Relaxed structures from a DFT study of B substituting for Si at the coincidence interface of C54 TiSi2(001) with Si-terminated 3C-SiC(111)

They can include metastable forms and reference structures, such as a clean host or a free molecule. Learned potentials proposed many of the starting structures, and made any amorphous part.

A periodic cell (BC28Si69Ti21), relaxed in r2SCAN with the first 23 atoms held:
119
Lattice="7.1153 4.1324 0 -7.1577 4.1324 0 -0.29 -1.2874 25.1803" pbc="T T T"
Si -1.06 2.913 21.237
Si 0.956 5.28 21.221
Si -0.024 -0.039 21.256
Si 2.013 2.316 21.264
Si -4.133 3.515 21.3
Si 4.022 4.667 21.301
Si -2.12 5.855 21.264
C 3.356 1.147 21.791
C 0.277 1.771 21.862
C -2.76 2.281 21.937
C -5.852 2.922 21.937
C 5.426 3.492 21.93
C 2.333 4.121 21.936
C -0.731 4.649 21.858
Ti -1.344 1.059 23.666
Si -1.376 4.418 23.725
Si 1.046 -0.406 23.824
Si 0.933 2.021 23.757
Si 5.71 2.688 23.832
Si -3.173 2.805 23.844
Si 2.775 3.618 23.831
Ti 0.907 5.341 23.764
Ti 3.352 1.139 23.972
Ti 0.067 4.501 0.633
Si 0.127 1.761 0.791
Si -2.322 3.01 0.755
Ti -4.607 4.475 0.757
Ti 4.753 4.518 0.752
Si 2.487 5.97 0.768
Si 0.007 7.241 0.813
Si 2.396 3.078 0.907
Si -2.265 5.929 0.905
Ti 0.101 0.366 2.946
Si 2.487 1.737 2.947
Si -2.232 1.75 2.939
Si -4.728 3.111 2.946
Si 0.037 3.117 2.883
Si 4.812 3.14 2.947
Ti -2.304 4.471 2.932
Ti 2.444 4.533 2.946
Si 0.111 5.882 2.891
Si -1.122 1.031 5.056
Ti 1.27 2.443 5.062
Ti -3.471 2.457 5.079
Si -5.821 3.814 5.093
Si 3.669 3.844 5.085
Si -1.059 3.868 5.052
Si -3.521 5.188 5.083
Si 1.222 5.196 5.096
Ti -1.118 6.566 5.057
Ti -1.104 2.446 7.135
Si 1.288 1.014 7.206
Ti 3.673 2.46 7.235
Si 6.094 3.838 7.185
Si -3.482 3.868 7.24
Si 1.314 3.851 7.187
Si -1.182 5.18 7.213
Si 3.599 5.197 7.202
Ti 1.254 6.569 7.316
Si 0.177 1.895 9.168
Si -2.296 3.045 9.253
Ti 0.104 4.499 9.326
Ti 4.847 4.49 9.27
Si 2.398 3.131 9.386
Si -2.288 5.941 9.435
Ti -4.7 4.49 9.518
Si -0.064 7.189 9.501
Si 2.497 5.963 9.593
Si 0.371 0.624 11.169
Si -2.527 1.625 11.372
Si 3.059 2.025 11.417
Si 0.005 3.101 11.434
Ti -2.358 4.302 11.404
Si 0.034 5.647 11.539
B -4.152 2.81 11.625
Ti 2.334 4.434 11.702
Ti 5.377 3.31 11.795
Si -4.151 3.398 13.631
Si 0.013 -0.048 13.687
Si 2.031 2.306 13.657
Si -1.042 2.942 13.712
Si 4.083 4.727 13.708
Si -2.117 5.737 13.721
Si 0.902 5.316 13.776
C 5.398 3.451 14.248
C 0.317 1.725 14.302
C 2.337 4.115 14.254
C -3.824 5.209 14.34
C -2.733 2.327 14.37
C -5.83 2.917 14.375
C -0.726 4.663 14.438
Si 0.312 1.719 16.218
Si -2.752 2.318 16.242
Si -5.821 2.916 16.25
Si 5.395 3.48 16.19
Si 2.332 4.094 16.196
Si -3.806 5.244 16.227
Si -0.737 4.671 16.286
C -1.392 1.119 16.828
C -4.456 1.718 16.847
C 3.692 2.904 16.811
C 0.642 3.491 16.845
C 1.664 0.545 16.871
C -2.44 4.083 16.879
C -0.405 6.454 16.858
Si -1.396 1.125 18.734
Si -4.448 1.72 18.746
Si 3.694 2.907 18.733
Si 0.632 3.486 18.737
Si -0.411 6.462 18.744
Si 1.671 0.549 18.761
Si -2.445 4.088 18.761
C -1.081 2.898 19.348
C -0.029 -0.037 19.37
C 1.991 2.333 19.36
C -4.135 3.476 19.386
C 4.029 4.667 19.383
C 0.96 5.269 19.355
C -2.095 5.868 19.36

A periodic cell (BC28Si69Ti21), relaxed in r2SCAN with the first 23 atoms held:
119
Lattice="7.1153 4.1324 0 -7.1577 4.1324 0 -0.29 -1.2874 25.1803" pbc="T T T"
Si -1.06 2.913 21.237
Si 0.956 5.28 21.221
Si -0.024 -0.039 21.256
Si 2.013 2.316 21.264
Si -4.133 3.515 21.3
Si 4.022 4.667 21.301
Si -2.12 5.855 21.264
C 3.356 1.147 21.791
C 0.277 1.771 21.862
C -2.76 2.281 21.937
C -5.852 2.922 21.937
C 5.426 3.492 21.93
C 2.333 4.121 21.936
C -0.731 4.649 21.858
Ti -1.344 1.059 23.666
Si -1.376 4.418 23.725
Si 1.046 -0.406 23.824
Si 0.933 2.021 23.757
Si 5.71 2.688 23.832
Si -3.173 2.805 23.844
Si 2.775 3.618 23.831
Ti 0.907 5.341 23.764
Ti 3.352 1.139 23.972
Ti 0.055 4.494 0.63
Si -2.331 3.005 0.748
Ti 4.741 4.513 0.743
Si 0.118 1.756 0.787
Ti -4.616 4.469 0.753
Si 2.477 5.964 0.766
Si -0.001 7.235 0.807
Si 2.385 3.073 0.901
Si -2.276 5.922 0.901
Ti 0.076 0.361 2.937
Si -2.258 1.742 2.928
Si 2.461 1.728 2.939
Si -4.762 3.108 2.936
Si 0.012 3.11 2.878
Si 4.788 3.137 2.934
Ti -2.326 4.462 2.924
Ti 2.416 4.527 2.939
Si 0.085 5.876 2.885
Si -1.156 1.034 5.044
Ti 1.236 2.429 5.05
Ti -1.154 6.553 5.041
Ti -3.508 2.442 5.057
Si -5.856 3.817 5.094
Si -1.095 3.846 5.055
Si 3.635 3.821 5.062
Si -3.554 5.171 5.067
Si 1.184 5.18 5.086
Si 6.034 3.843 7.149
Si 1.2 1.026 7.224
Ti -1.125 2.428 7.159
Ti 3.624 2.443 7.208
Si -3.522 3.837 7.207
Si 1.251 3.82 7.181
Si -1.218 5.178 7.198
Si 3.558 5.188 7.165
Ti 1.185 6.563 7.294
Si -2.331 3.082 9.229
Ti 4.739 4.473 9.235
Si 2.306 3.066 9.35
Ti 0.039 4.481 9.312
Si 0.057 1.698 9.364
Ti -4.705 4.462 9.443
Si 2.463 5.816 9.4
Si -2.331 5.952 9.391
Si -0.132 7.349 9.45
Si -2.73 1.753 11.264
Si 3.016 2 11.384
Si -0.038 3.059 11.438
Ti -2.319 4.393 11.371
Si -6.159 4.104 11.469
Si 0.09 5.642 11.531
B -4.317 3.07 11.65
Ti 5.374 3.283 11.728
Ti 2.318 4.392 11.669
Si 0.079 -0.032 13.729
Si 2.038 2.291 13.662
Si -1.007 2.937 13.707
Si -4.125 3.453 13.673
Si 4.084 4.728 13.68
Si -2.095 5.754 13.715
Si 0.923 5.316 13.787
C 5.434 3.473 14.223
C 2.351 4.106 14.248
C 0.338 1.733 14.338
C -2.713 2.331 14.344
C -5.794 2.905 14.419
C -0.712 4.664 14.433
C -3.801 5.236 14.367
Si 0.327 1.723 16.237
Si -2.738 2.318 16.233
Si 5.412 3.487 16.187
Si 2.345 4.091 16.197
Si -3.792 5.253 16.242
Si -5.804 2.908 16.276
Si -0.726 4.672 16.284
C -1.38 1.122 16.831
C 3.709 2.911 16.814
C 1.678 0.545 16.885
C -4.436 1.713 16.853
C 0.654 3.496 16.852
C -2.428 4.082 16.878
C -0.397 6.454 16.863
Si -1.39 1.127 18.737
Si 3.704 2.91 18.736
Si 0.64 3.49 18.741
Si -0.407 6.462 18.747
Si 1.679 0.549 18.768
Si -4.436 1.718 18.751
Si -2.437 4.086 18.761
C -1.074 2.899 19.349
C -0.024 -0.036 19.371
C 1.999 2.335 19.362
C -4.128 3.475 19.388
C 4.037 4.668 19.388
C 0.967 5.271 19.356
C -2.089 5.867 19.361

A slab (BC28Si69Ti21, net moment 1 μB), relaxed in r2SCAN with the first 23 atoms held:
119
Lattice="7.1153 4.1324 0 -7.1577 4.1324 0 0 0 36.32" pbc="T T F"
Si 2.013 2.316 14.02
Si -1.06 2.913 13.993
Si 0.956 5.28 13.977
Si -2.12 5.855 14.02
Si -0.066 8.226 14.012
Si -4.133 3.515 14.056
Si 4.022 4.667 14.057
C -3.802 5.279 14.547
C 0.277 1.771 14.618
C -0.731 4.649 14.614
C -2.76 2.281 14.693
C 5.426 3.492 14.686
C 2.333 4.121 14.692
C 1.263 7.054 14.693
Ti -1.344 1.059 16.422
Si 0.933 2.021 16.514
Si -1.376 4.418 16.481
Ti 0.907 5.341 16.52
Si -3.173 2.805 16.6
Si 2.775 3.618 16.587
Si -6.112 3.726 16.58
Si -1.448 6.82 16.588
Ti -3.806 5.271 16.728
Si 2.006 2.318 6.503
Si -1.057 2.916 6.505
Si -4.112 3.499 6.5
Si 4.035 4.677 6.502
Si 0.969 5.273 6.505
Si -2.089 5.854 6.5
Si -0.062 8.226 6.504
C 0.304 1.733 7.104
C -2.753 2.316 7.103
C 5.397 3.494 7.098
C 2.332 4.092 7.1
C -0.728 4.682 7.111
C -3.79 5.271 7.102
C 1.302 7.046 7.102
Si 0.304 1.729 9.001
Si -2.756 2.318 9
Si 5.394 3.498 8.995
Si 2.332 4.09 8.998
Si -0.733 4.682 9.003
Si -3.791 5.273 9
Si 1.302 7.043 9
C -1.395 1.134 9.617
C 3.696 2.912 9.617
C 0.629 3.502 9.615
C -2.432 4.091 9.62
C -5.487 4.682 9.622
C 2.664 5.857 9.62
C -0.396 6.454 9.615
Si -1.398 1.134 11.507
Si 3.695 2.909 11.511
Si 0.625 3.494 11.501
Si -2.439 4.093 11.512
Si -5.484 4.683 11.516
Si 2.671 5.859 11.512
Si -0.405 6.46 11.501
C 1.986 2.336 12.121
C -1.083 2.905 12.113
C -4.131 3.482 12.143
C 0.964 5.272 12.118
C -2.089 5.87 12.121
C -0.07 8.229 12.126
C 4.029 4.672 12.152
Ti -0.231 3.202 18.559
Si -0.166 0.465 18.716
Si -2.613 1.71 18.678
Ti -4.9 3.177 18.684
Ti 4.455 3.219 18.678
Si 2.185 4.674 18.693
Si -0.289 5.938 18.739
Si 2.102 1.778 18.83
Si -2.563 4.634 18.833
Si -0.263 1.812 20.805
Ti -2.601 3.166 20.844
Si -0.193 4.581 20.81
Ti 2.15 3.233 20.857
Si -4.976 4.566 20.864
Si 4.583 4.584 20.856
Si 2.092 5.944 20.857
Si -2.638 5.972 20.868
Ti -0.244 7.333 20.859
Ti 0.965 1.135 22.977
Si 3.367 2.53 22.986
Si -1.364 2.552 22.971
Si -3.819 3.88 22.97
Si 0.915 3.865 22.987
Si 5.681 3.856 22.97
Ti -1.418 5.26 22.978
Ti 3.337 5.266 22.979
Si 0.988 6.653 22.977
Ti -1.389 1.123 25.057
Si -3.799 2.537 25.102
Si 0.991 2.537 25.117
Si -6.18 3.844 25.109
Si -1.461 3.883 25.138
Si 3.309 3.878 25.12
Ti -3.792 5.269 25.101
Ti 0.938 5.272 25.124
Si -1.386 6.654 25.14
Si -0.075 0.613 27.137
Si -2.556 1.888 27.078
Si 2.051 4.533 27.226
Si 2.14 1.785 27.253
Ti -4.959 3.173 27.32
Ti -0.249 3.203 27.332
Ti 4.501 3.198 27.27
Si -2.644 4.588 27.31
Si -0.324 5.877 27.283
B 3.422 5.18 28.527
Si 0.072 7.516 29.082
Ti -2.545 2.898 29.34
Si -4.261 4.828 29.306
Ti 2.335 3.234 29.354
Ti -1.77 5.78 29.441
Si -0.222 1.669 29.495
Si 4.759 4.274 29.78
Si -0.103 3.937 29.989

A slab (BC28Si69Ti21, net moment 1 μB), relaxed in r2SCAN with the first 23 atoms held:
119
Lattice="7.1153 4.1324 0 -7.1577 4.1324 0 0 0 36.32" pbc="T T F"
Si 2.013 2.316 14.02
Si -1.06 2.913 13.993
Si 0.956 5.28 13.977
Si -2.12 5.855 14.02
Si -0.066 8.226 14.012
Si -4.133 3.515 14.056
Si 4.022 4.667 14.057
C -3.802 5.279 14.547
C 0.277 1.771 14.618
C -0.731 4.649 14.614
C -2.76 2.281 14.693
C 5.426 3.492 14.686
C 2.333 4.121 14.692
C 1.263 7.054 14.693
Ti -1.344 1.059 16.422
Si 0.933 2.021 16.514
Si -1.376 4.418 16.481
Ti 0.907 5.341 16.52
Si -3.173 2.805 16.6
Si 2.775 3.618 16.587
Si -6.112 3.726 16.58
Si -1.448 6.82 16.588
Ti -3.806 5.271 16.728
Si 2.006 2.318 6.502
Si -1.057 2.916 6.505
Si -4.112 3.499 6.5
Si 4.035 4.677 6.502
Si 0.969 5.273 6.504
Si -2.089 5.854 6.5
Si -0.062 8.226 6.504
C 0.304 1.733 7.103
C -2.753 2.316 7.103
C 5.397 3.494 7.098
C 2.332 4.092 7.1
C -0.728 4.682 7.11
C -3.79 5.271 7.102
C 1.302 7.045 7.101
Si 0.304 1.729 9.001
Si -2.756 2.318 8.999
Si 5.394 3.498 8.995
Si 2.331 4.09 8.998
Si -0.733 4.682 9.003
Si -3.791 5.273 8.999
Si 1.302 7.043 9
C -1.395 1.134 9.617
C 3.695 2.912 9.617
C 0.629 3.502 9.615
C -2.433 4.091 9.619
C -5.487 4.681 9.622
C 2.664 5.857 9.62
C -0.396 6.454 9.615
Si -1.398 1.134 11.507
Si 3.695 2.909 11.511
Si 0.625 3.494 11.501
Si -2.439 4.093 11.512
Si -5.484 4.683 11.516
Si 2.671 5.859 11.512
Si -0.405 6.46 11.501
C 1.986 2.336 12.121
C -1.083 2.905 12.113
C -4.131 3.482 12.143
C 0.964 5.272 12.117
C -2.089 5.869 12.121
C -0.07 8.229 12.126
C 4.029 4.672 12.152
Ti -0.229 3.202 18.561
Si -0.166 0.467 18.713
Si -2.611 1.709 18.678
Ti -4.899 3.178 18.685
Ti 4.454 3.218 18.678
Si 2.186 4.674 18.692
Si -0.287 5.94 18.738
Si 2.101 1.777 18.829
Si -2.564 4.634 18.834
Si -0.258 1.81 20.802
Ti -2.598 3.164 20.844
Si -0.192 4.583 20.811
Ti 2.158 3.23 20.855
Si -4.971 4.567 20.866
Si 4.586 4.583 20.858
Si 2.098 5.944 20.855
Si -2.632 5.966 20.872
Ti -0.244 7.335 20.852
Ti 0.968 1.138 22.978
Si -1.361 2.543 22.965
Si 3.371 2.519 22.986
Si -3.813 3.873 22.978
Si 0.922 3.857 22.968
Si 5.686 3.857 22.97
Ti -1.413 5.263 22.993
Ti 3.339 5.259 22.984
Si 0.989 6.665 22.956
Ti -1.407 1.125 25.061
Si -3.756 2.527 25.109
Si 0.973 2.545 25.121
Si -6.172 3.849 25.089
Si 3.34 3.847 25.135
Ti -3.781 5.262 25.109
Ti 0.941 5.279 25.06
Si -1.431 3.864 25.152
Si -1.421 6.67 25.166
Si -0.121 0.537 27.111
Si 2.03 4.489 27.1
Si -2.553 1.823 27.158
Si 2.13 1.82 27.232
Si -0.299 5.784 27.175
Ti -4.929 3.218 27.302
Si -2.609 4.558 27.283
Ti -0.236 3.153 27.412
Ti 4.485 3.18 27.394
B 3.238 5.238 28.497
Si 0.004 7.43 29.014
Ti -2.767 2.987 29.325
Si -3.994 5.253 29.312
Si 0.41 1.458 29.395
Ti 2.038 3.464 29.363
Ti -1.362 5.374 29.41
Si 1.981 6.141 29.811
Si -0.413 3.297 30.353

A slab (BC28Si69Ti21, net moment 1 μB), relaxed in r2SCAN with the first 23 atoms held:
119
Lattice="7.1153 4.1324 0 -7.1577 4.1324 0 0 0 36.32" pbc="T T F"
Si 2.013 2.316 14.02
Si -1.06 2.913 13.993
Si 0.956 5.28 13.977
Si -2.12 5.855 14.02
Si -0.066 8.226 14.012
Si -4.133 3.515 14.056
Si 4.022 4.667 14.057
C -3.802 5.279 14.547
C 0.277 1.771 14.618
C -0.731 4.649 14.614
C -2.76 2.281 14.693
C 5.426 3.492 14.686
C 2.333 4.121 14.692
C 1.263 7.054 14.693
Ti -1.344 1.059 16.422
Si 0.933 2.021 16.514
Si -1.376 4.418 16.481
Ti 0.907 5.341 16.52
Si -3.173 2.805 16.6
Si 2.775 3.618 16.587
Si -6.112 3.726 16.58
Si -1.448 6.82 16.588
Ti -3.806 5.271 16.728
Si 2.005 2.318 6.502
Si -1.057 2.916 6.505
Si -4.112 3.499 6.5
Si 4.035 4.677 6.502
Si 0.969 5.273 6.504
Si -2.089 5.854 6.5
Si -0.063 8.226 6.504
C 0.304 1.733 7.104
C -2.753 2.316 7.103
C 5.397 3.494 7.098
C 2.332 4.092 7.1
C -0.728 4.682 7.111
C -3.79 5.271 7.102
C 1.301 7.046 7.101
Si 0.304 1.729 9.001
Si -2.756 2.318 8.999
Si 5.394 3.498 8.995
Si 2.331 4.09 8.998
Si -0.733 4.682 9.003
Si -3.792 5.273 8.999
Si 1.302 7.044 9
C -1.395 1.134 9.617
C 3.695 2.912 9.617
C 0.629 3.503 9.615
C -2.433 4.091 9.619
C -5.487 4.682 9.622
C 2.664 5.857 9.62
C -0.396 6.454 9.615
Si -1.398 1.134 11.507
Si 3.695 2.909 11.511
Si 0.625 3.494 11.501
Si -2.439 4.093 11.512
Si -5.484 4.684 11.516
Si 2.671 5.859 11.512
Si -0.405 6.46 11.501
C 1.986 2.336 12.121
C -1.083 2.905 12.113
C -4.131 3.482 12.143
C 0.964 5.272 12.117
C -2.089 5.87 12.121
C -0.07 8.229 12.126
C 4.029 4.672 12.152
Ti -0.232 3.2 18.559
Si -0.169 0.466 18.713
Si -2.612 1.71 18.679
Ti -4.9 3.177 18.685
Ti 4.45 3.218 18.678
Si 2.182 4.671 18.694
Si -0.288 5.939 18.736
Si 2.097 1.776 18.828
Si -2.563 4.632 18.832
Si -0.268 1.81 20.8
Ti -2.605 3.166 20.846
Si -0.198 4.581 20.808
Ti 2.15 3.227 20.856
Si -4.976 4.566 20.867
Si 4.576 4.583 20.864
Si 2.091 5.942 20.86
Si -2.645 5.967 20.872
Ti -0.251 7.333 20.853
Ti 0.96 1.138 22.973
Si -1.372 2.537 22.968
Si 3.364 2.523 22.999
Si -3.82 3.876 22.987
Si 0.909 3.859 22.968
Si 5.677 3.858 22.97
Ti -1.423 5.256 22.979
Ti 3.329 5.258 22.999
Si 0.978 6.659 22.961
Ti -1.417 1.12 25.07
Si -3.765 2.536 25.119
Si 0.972 2.559 25.108
Si -6.193 3.852 25.08
Si -1.437 3.852 25.129
Ti -3.8 5.268 25.139
Ti 0.96 5.264 25.08
Si -1.405 6.657 25.128
Si 3.302 3.861 25.158
Si -0.099 0.568 27.121
Si -2.627 1.736 27.192
Si -0.291 5.809 27.153
Si 2.083 1.839 27.279
Ti 4.506 3.092 27.326
Ti -4.96 3.275 27.293
Si -2.588 4.542 27.295
Si 2.088 4.607 27.261
Ti -0.267 3.149 27.361
Si 0.019 7.449 29.016
Si 4.26 4.62 29.292
Si -3.908 5.233 29.29
Ti -2.614 2.985 29.359
Ti 1.801 3.317 29.415
Ti -1.194 5.289 29.415
Si 1.979 5.874 29.353
Si -0.5 1.457 29.485
B -0.389 3.346 29.784

A slab (BC28Si69Ti21), relaxed in r2SCAN with the first 23 atoms held:
119
Lattice="7.1153 4.1324 0 -7.1577 4.1324 0 0 0 36.32" pbc="T T F"
Si 2.013 2.316 14.02
Si -1.06 2.913 13.993
Si 0.956 5.28 13.977
Si -2.12 5.855 14.02
Si -0.066 8.226 14.012
Si -4.133 3.515 14.056
Si 4.022 4.667 14.057
C -3.802 5.279 14.547
C 0.277 1.771 14.618
C -0.731 4.649 14.614
C -2.76 2.281 14.693
C 5.426 3.492 14.686
C 2.333 4.121 14.692
C 1.263 7.054 14.693
Ti -1.344 1.059 16.422
Si 0.933 2.021 16.514
Si -1.376 4.418 16.481
Ti 0.907 5.341 16.52
Si -3.173 2.805 16.6
Si 2.775 3.618 16.587
Si -6.112 3.726 16.58
Si -1.448 6.82 16.588
Ti -3.806 5.271 16.728
B -2.754 2.319 5.536
Si 2.004 2.316 6.47
Si -1.117 2.89 6.509
Si -4.069 3.455 6.505
Si 4.046 4.743 6.504
Si 0.965 5.262 6.467
Si -2.094 5.869 6.462
Si -0.048 8.226 6.468
C 0.293 1.736 7.072
C 5.399 3.518 7.059
C 2.346 4.097 7.063
C -0.745 4.671 7.067
C -3.787 5.255 7.065
C 1.317 7.032 7.068
C -2.754 2.318 7.328
Si 0.298 1.728 8.986
Si 5.394 3.507 8.976
Si 2.335 4.094 8.98
Si -0.74 4.678 8.98
Si -3.788 5.267 8.982
Si 1.308 7.037 8.983
Si -2.756 2.319 9.108
C -1.383 1.125 9.645
C 3.697 2.912 9.596
C 0.629 3.503 9.593
C -2.43 4.107 9.647
C -5.486 4.68 9.602
C 2.65 5.85 9.649
C -0.397 6.453 9.587
Si -1.389 1.126 11.52
Si 3.695 2.91 11.501
Si 0.624 3.494 11.49
Si -2.436 4.105 11.525
Si -5.483 4.682 11.507
Si 2.66 5.855 11.525
Si -0.405 6.46 11.489
C 1.986 2.335 12.112
C -1.082 2.905 12.114
C -4.131 3.483 12.144
C 0.956 5.269 12.119
C -2.088 5.878 12.123
C -0.063 8.224 12.127
C 4.029 4.67 12.153
Ti -0.232 3.201 18.557
Si -0.166 0.465 18.717
Si -2.612 1.71 18.678
Ti -4.901 3.177 18.686
Ti 4.452 3.219 18.677
Si 2.182 4.673 18.695
Si -0.29 5.939 18.74
Si 2.097 1.778 18.828
Si -2.563 4.634 18.831
Si -0.268 1.813 20.802
Ti -2.602 3.166 20.842
Si -0.194 4.579 20.808
Ti 2.146 3.23 20.858
Si -4.976 4.564 20.864
Si 4.578 4.582 20.862
Si 2.089 5.945 20.864
Si -2.643 5.972 20.866
Ti -0.247 7.333 20.862
Ti 0.961 1.138 22.967
Si -1.367 2.547 22.973
Si 3.363 2.53 22.982
Si -3.823 3.869 22.972
Si 0.911 3.863 22.991
Si 5.68 3.859 22.975
Ti -1.423 5.253 22.97
Ti 3.331 5.261 22.993
Si 0.974 6.646 22.988
Ti -1.424 1.131 25.075
Si -3.775 2.539 25.111
Si 0.986 2.542 25.111
Si -6.196 3.865 25.1
Si -1.463 3.877 25.14
Si 3.293 3.873 25.139
Ti -3.797 5.266 25.093
Ti 0.958 5.262 25.142
Si -1.38 6.636 25.114
Si -0.115 0.63 27.132
Si -2.61 1.821 27.2
Si 2.143 1.793 27.224
Ti 4.543 3.154 27.21
Ti -5.006 3.205 27.286
Ti -0.228 3.233 27.316
Si -2.661 4.595 27.281
Si 2.172 4.577 27.33
Si -0.284 5.886 27.28
Si 0.016 7.541 29.042
Si 4.198 4.699 29.249
Si -4.423 4.78 29.3
Ti -2.516 3.061 29.363
Ti 2.158 3.118 29.374
Ti -1.826 5.786 29.372
Si -0.26 1.745 29.492
Si -0.1 4.058 29.93

A slab (C28Si70Ti21, net moment 1 μB), relaxed in r2SCAN with the first 23 atoms held:
119
Lattice="7.1153 4.1324 0 -7.1577 4.1324 0 0 0 36.32" pbc="T T F"
Si 2.013 2.316 14.02
Si -1.06 2.913 13.993
Si 0.956 5.28 13.977
Si -2.12 5.855 14.02
Si -0.066 8.226 14.012
Si -4.133 3.515 14.056
Si 4.022 4.667 14.057
C -3.802 5.279 14.547
C 0.277 1.771 14.618
C -0.731 4.649 14.614
C -2.76 2.281 14.693
C 5.426 3.492 14.686
C 2.333 4.121 14.692
C 1.263 7.054 14.693
Ti -1.344 1.059 16.422
Si 0.933 2.021 16.514
Si -1.376 4.418 16.481
Ti 0.907 5.341 16.52
Si -3.173 2.805 16.6
Si 2.775 3.618 16.587
Si -6.112 3.726 16.58
Si -1.448 6.82 16.588
Ti -3.806 5.271 16.728
Si 2.006 2.318 6.502
Si -1.057 2.916 6.505
Si -4.112 3.499 6.5
Si 4.035 4.677 6.502
Si 0.969 5.273 6.504
Si -2.089 5.854 6.5
Si -0.063 8.226 6.504
C 0.304 1.733 7.104
C -2.753 2.316 7.103
C 5.397 3.494 7.098
C 2.332 4.092 7.1
C -0.728 4.682 7.111
C -3.79 5.271 7.102
C 1.302 7.046 7.101
Si 0.304 1.729 9.001
Si -2.756 2.318 8.999
Si 5.394 3.498 8.995
Si 2.331 4.09 8.998
Si -0.733 4.682 9.003
Si -3.792 5.273 8.999
Si 1.302 7.043 9
C -1.395 1.134 9.617
C 3.695 2.912 9.617
C 0.629 3.502 9.615
C -2.433 4.091 9.619
C -5.487 4.682 9.622
C 2.664 5.857 9.62
C -0.396 6.454 9.615
Si -1.398 1.134 11.507
Si 3.695 2.909 11.511
Si 0.625 3.494 11.501
Si -2.439 4.093 11.512
Si -5.484 4.683 11.516
Si 2.671 5.859 11.512
Si -0.405 6.46 11.501
C 1.986 2.336 12.121
C -1.083 2.905 12.113
C -4.131 3.482 12.143
C 0.964 5.272 12.117
C -2.089 5.87 12.121
C -0.07 8.229 12.126
C 4.029 4.672 12.152
Ti -0.23 3.203 18.558
Si -0.165 0.467 18.717
Si -2.611 1.713 18.68
Ti -4.899 3.179 18.683
Ti 4.455 3.221 18.679
Si 2.185 4.675 18.694
Si -0.289 5.941 18.739
Si 2.101 1.778 18.828
Si -2.561 4.631 18.83
Si -0.264 1.815 20.802
Ti -2.6 3.168 20.85
Si -0.193 4.582 20.807
Ti 2.148 3.232 20.854
Si -4.97 4.566 20.863
Si 4.581 4.584 20.863
Si 2.09 5.945 20.858
Si -2.636 5.971 20.865
Ti -0.246 7.336 20.861
Ti 0.969 1.14 22.968
Si -1.363 2.542 22.977
Si 3.365 2.524 22.975
Si -3.822 3.868 22.986
Si 0.917 3.871 22.978
Si 5.688 3.871 22.978
Ti -1.417 5.257 22.973
Ti 3.334 5.271 22.991
Si 0.988 6.66 22.976
Ti -1.407 1.127 25.099
Si -3.754 2.538 25.136
Si 0.979 2.55 25.098
Si -6.2 3.855 25.095
Si -1.467 3.858 25.126
Si 3.318 3.868 25.092
Ti -3.788 5.275 25.107
Ti 0.939 5.272 25.115
Si -1.384 6.65 25.114
Si -0.079 0.6 27.163
Si 2.104 1.797 27.226
Ti 4.486 3.134 27.209
Si 2.124 4.554 27.215
Si -2.597 1.731 27.264
Ti -4.97 3.206 27.316
Ti -0.241 3.208 27.299
Si -2.606 4.585 27.294
Si -0.328 5.883 27.256
Si 0.169 7.461 29.084
Si -4.216 4.896 29.257
Si 2.444 5.724 29.261
Ti -2.442 3.018 29.392
Ti 2.239 3.198 29.378
Ti -1.845 5.941 29.422
Si -0.097 1.802 29.496
Si 4.681 4.487 29.456
Si -0.057 4.17 29.826
